Relaxed structures from a DFT study of gaseous AlH(NCO); name: hydrido(isocyanato)aluminium

They can include metastable forms and fragments. An ion may have rearranged or come apart. Learned potentials proposed many of the starting structures.

The neutral form of AlH(NCO) (1 Al, 1 C, 1 H, 1 N and 1 O atoms, doublet), relaxed in ωB97X-D3(BJ):
5
pbc="F F F"
Al -1.224 0.364 -0.976
H -1.143 1.839 -1.577
O 1.467 -1.372 1.574
C 0.789 -0.748 0.856
N 0.111 -0.084 0.122

The cation of AlH(NCO) (1 Al, 1 C, 1 H, 1 N and 1 O atoms, charge +1, singlet), relaxed in ωB97X-D3(BJ):
5
pbc="F F F"
Al -0.813 0.779 -0.857
H -1.697 1.625 -1.791
O 1.508 -1.445 1.59
C 0.851 -0.816 0.898
N 0.15 -0.143 0.159

The anion of AlH(NCO) (1 Al, 1 C, 1 H, 1 N and 1 O atoms, charge -1, singlet), relaxed in ωB97X-D3(BJ):
5
pbc="F F F"
Al -1.236 0.067 -1.324
H -1.317 1.748 -1.187
O 1.626 -1.073 1.612
C 0.848 -0.609 0.833
N 0.079 -0.133 0.066
